Relaxed crystal structures

TlCo2S2 (I4/mmm), relaxed in r2SCAN:
{"group": "I4/mmm", "cell": {"a": 3.656, "c": 14.092}, "sites": [["Tl", "2a", 0, 0, 0], ["Co", "4d", 0, 0.5, 0.25], ["S", "4e", 0, 0, 0.3515]]}

TaCo3H (P63/mmc), relaxed in r2SCAN:
{"group": "P6_3/mmc", "cell": {"a": 5.186, "c": 4.239}, "sites": [["Ta", "2c", "1/3", "2/3", 0.25], ["Co", "6h", 0.8354, 0.6708, 0.25], ["H", "2a", 0, 0, 0]]}

TiCo2PtH (P4/mmm), relaxed in r2SCAN:
{"group": "P4/mmm", "cell": {"a": 3.751, "c": 3.757}, "sites": [["Ti", "1a", 0, 0, 0], ["Pt", "1c", 0.5, 0.5, 0], ["Co", "2e", 0, 0.5, 0.5], ["H", "1d", 0.5, 0.5, 0.5]]}

TaCo2IrH (P4/mmm), relaxed in r2SCAN:
{"group": "P4/mmm", "cell": {"a": 3.769, "c": 3.774}, "sites": [["Ta", "1a", 0, 0, 0], ["Ir", "1c", 0.5, 0.5, 0], ["Co", "2e", 0, 0.5, 0.5], ["H", "1d", 0.5, 0.5, 0.5]]}

TaCo2RhH (P4/mmm), relaxed in r2SCAN:
{"group": "P4/mmm", "cell": {"a": 3.744, "c": 3.766}, "sites": [["Ta", "1a", 0, 0, 0], ["Rh", "1c", 0.5, 0.5, 0], ["Co", "2e", 0, 0.5, 0.5], ["H", "1d", 0.5, 0.5, 0.5]]}

NbCo2IrH (P42/mmc), relaxed in r2SCAN:
{"group": "P4_2/mmc", "cell": {"a": 3.776, "c": 7.546}, "sites": [["Nb", "2f", 0.5, 0.5, 0.25], ["Ir", "2c", 0, 0.5, 0], ["Co", "2d", 0, 0.5, 0.5], ["Co", "2e", 0, 0, 0.25], ["H", "2a", 0, 0, 0]]}

VCo2IrH (P42/mmc), relaxed in r2SCAN:
{"group": "P4_2/mmc", "cell": {"a": 3.713, "c": 7.314}, "sites": [["V", "2f", 0.5, 0.5, 0.25], ["Ir", "2c", 0, 0.5, 0], ["Co", "2d", 0, 0.5, 0.5], ["Co", "2e", 0, 0, 0.25], ["H", "2a", 0, 0, 0]]}

WFeCo2H (P4/mmm), relaxed in r2SCAN:
{"group": "P4/mmm", "cell": {"a": 3.59, "c": 3.68}, "sites": [["W", "1a", 0, 0, 0], ["Fe", "1c", 0.5, 0.5, 0], ["Co", "2e", 0, 0.5, 0.5], ["H", "1d", 0.5, 0.5, 0.5]]}

TaCo2IrH (Pmma), relaxed in r2SCAN:
{"group": "Pmma", "cell": {"a": 5.403, "b": 3.712, "c": 5.326}, "sites": [["Ir", "2a", 0, 0, 0], ["Co", "2c", 0, 0, 0.5], ["H", "2e", 0.25, 0, 0.2959], ["Co", "2f", 0.25, 0.5, 0.26], ["Ta", "2f", 0.25, 0.5, 0.7358]]}
